Relaxed surfaces of RaB6 (Pm-3m)

Miller indices refer to the conventional cell with roughly a = 4.3 Å. A slab's termination, or an adsorbate's site, needn't be the most stable one. Unless it was free, the lattice is the bulk crystal's, which may come from another functional.

A (111) slab (30 B and 5 Ra atoms), relaxed in r2SCAN+rVV10:
35
Lattice="6.0987 0 0 3.0493 5.2816 0 0 0 26.9116" pbc="T T F"
Ra 3.049 1.761 8.133
B 6.099 0.947 8.241
B 3.869 4.808 8.241
B 8.328 4.808 8.241
B 6.099 2.493 8.955
B 5.209 4.035 8.955
B 6.989 4.035 8.955
B 5.203 3.004 10.43
B 6.995 3.004 10.43
B 6.099 4.556 10.43
Ra 0 0 11.082
B 3.049 0.73 11.445
B 2.157 2.276 11.445
B 3.942 2.276 11.445
B 2.156 1.245 12.918
B 3.943 1.245 12.918
B 3.049 2.792 12.918
Ra 6.099 3.521 13.456
B 0.893 0.516 13.994
B 5.205 0.516 13.994
B 3.049 4.25 13.994
B 6.099 1.031 15.466
B 3.942 4.766 15.466
B 8.256 4.766 15.466
Ra 3.049 1.761 15.83
B 6.099 2.486 16.482
B 5.203 4.038 16.482
B 6.995 4.038 16.482
B 5.209 3.007 17.957
B 6.989 3.007 17.957
B 6.099 4.549 17.957
B 3.049 0.814 18.671
B 2.23 2.234 18.671
B 3.869 2.234 18.671
Ra 0 0 18.779

A (211) slab (72 B and 12 Ra atoms), relaxed in r2SCAN+rVV10:
84
Lattice="6.0987 0 0 0 14.9386 0 0 0 26.4832" pbc="T T F"
Ra 0 0.124 7.875
B 3.049 0.582 8.776
B 0.83 2.972 8.772
B 5.269 2.972 8.772
B 0.86 10.579 8.814
B 5.238 10.579 8.814
B 3.049 8.258 8.962
B 0 11.886 9.111
B 2.143 1.993 9.182
B 3.956 1.993 9.182
B 0 4.29 9.216
B 2.064 9.525 9.198
B 4.035 9.525 9.198
Ra 3.049 5.022 9.43
Ra 3.049 12.531 9.557
B 2.145 0.536 10.269
B 3.954 0.536 10.269
B 2.087 7.987 10.273
B 4.012 7.987 10.273
B 0 5.52 10.414
B 0 13.033 10.418
B 3.049 1.979 10.745
B 3.049 9.417 10.72
B 0.886 6.956 10.949
B 5.212 6.956 10.949
B 0.9 14.458 10.967
B 5.199 14.458 10.967
Ra 0 2.477 11.608
Ra 0 9.931 11.599
B 0.901 5.504 11.967
B 5.198 5.504 11.967
B 0.897 12.979 11.961
B 5.202 12.979 11.961
B 3.049 3.026 12.216
B 3.049 10.481 12.223
B 0 6.957 12.494
B 0 14.434 12.502
B 2.157 4.47 12.711
B 3.942 4.47 12.711
B 2.156 11.939 12.705
B 3.943 11.939 12.705
Ra 3.049 0.023 13.243
Ra 3.049 7.447 13.24
B 2.157 2.999 13.773
B 3.942 2.999 13.773
B 2.156 10.469 13.778
B 3.943 10.469 13.778
B 0 0.513 13.989
B 0 7.974 13.981
B 3.049 4.443 14.267
B 3.049 11.927 14.26
B 0.901 1.965 14.516
B 5.198 1.965 14.516
B 0.897 9.428 14.522
B 5.202 9.428 14.522
Ra 0 4.993 14.875
Ra 0 12.477 14.884
B 0.886 0.513 15.534
B 5.212 0.513 15.534
B 0.9 7.95 15.516
B 5.199 7.95 15.516
B 3.049 5.491 15.738
B 3.049 12.991 15.763
B 0 1.949 16.069
B 0 9.375 16.065
B 2.145 6.934 16.214
B 3.954 6.934 16.214
B 2.087 14.421 16.211
B 4.012 14.421 16.211
Ra 3.049 9.877 16.926
Ra 3.049 2.448 17.054
B 0 3.18 17.267
B 2.143 5.477 17.302
B 3.956 5.477 17.302
B 2.064 12.883 17.285
B 4.035 12.883 17.285
B 0 10.522 17.372
B 3.049 14.15 17.522
B 0.83 4.498 17.711
B 5.269 4.498 17.711
B 3.049 6.887 17.708
B 0.86 11.829 17.669
B 5.238 11.829 17.669
Ra 0 7.346 18.609

A (100) slab (24 B and 4 Ra atoms), relaxed in r2SCAN+rVV10 with the first 14 atoms held:
28
Lattice="4.3124 0 0 0 4.3124 0 0 0 32.2754" pbc="T T F"
Ra 0 0 12.272
B 2.156 2.156 13.167
B 2.156 0.894 14.429
B 0.894 2.156 14.429
B 3.418 2.156 14.429
B 2.156 3.418 14.429
B 2.156 2.156 15.691
Ra 0 0 16.585
B 2.156 2.156 17.479
B 2.156 0.894 18.741
B 0.894 2.156 18.741
B 3.418 2.156 18.741
B 2.156 3.418 18.741
B 2.156 2.156 20.003
Ra 0 0 7.901
B 2.156 2.156 8.843
B 2.156 0.893 10.104
B 0.893 2.156 10.104
B 3.42 2.156 10.104
B 2.156 3.42 10.104
B 2.156 2.156 11.373
Ra 0 0 20.886
B 2.156 2.156 21.811
B 2.156 0.843 23
B 0.843 2.156 23
B 3.47 2.156 23
B 2.156 3.47 23
B 2.156 2.156 23.965

A (110) slab (48 B and 8 Ra atoms), relaxed in r2SCAN+rVV10:
56
Lattice="6.0987 0 0 0 8.6248 0 0 0 28.1173" pbc="T T F"
Ra 3.049 4.312 7.884
B 0 3.526 8.233
B 0 5.098 8.233
B 0.777 2.303 9.096
B 5.321 2.303 9.096
B 0.777 6.322 9.096
B 5.321 6.322 9.096
B 2.181 2.184 10.078
B 3.917 2.184 10.078
B 2.181 6.441 10.078
B 3.917 6.441 10.078
Ra 0 0 10.896
B 3.049 0.885 10.951
B 3.049 3.431 11.004
B 3.049 5.194 11.004
B 3.049 7.739 10.951
Ra 0 4.312 11.209
B 2.158 2.153 11.877
B 3.941 2.153 11.877
B 2.158 6.472 11.877
B 3.941 6.472 11.877
B 0.893 2.151 13.164
B 5.205 2.151 13.164
B 0.893 6.474 13.164
B 5.205 6.474 13.164
Ra 3.049 0 14.031
B 0 0.895 14.042
B 0 7.729 14.042
B 0 3.417 14.076
Ra 3.049 4.312 14.087
B 0 5.208 14.076
B 0.893 2.162 14.953
B 5.205 2.162 14.953
B 0.893 6.463 14.953
B 5.205 6.463 14.953
B 2.158 2.16 16.241
B 3.941 2.16 16.241
B 2.158 6.465 16.241
B 3.941 6.465 16.241
Ra 0 0 16.909
B 3.049 0.881 17.113
B 3.049 7.743 17.113
B 3.049 3.427 17.166
Ra 0 4.312 17.222
B 3.049 5.198 17.166
B 2.181 2.128 18.04
B 3.917 2.128 18.04
B 2.181 6.496 18.04
B 3.917 6.496 18.04
B 0.777 2.009 19.021
B 5.321 2.009 19.021
B 0.777 6.615 19.021
B 5.321 6.615 19.021
B 0 0.786 19.885
B 0 7.839 19.885
Ra 3.049 0 20.233
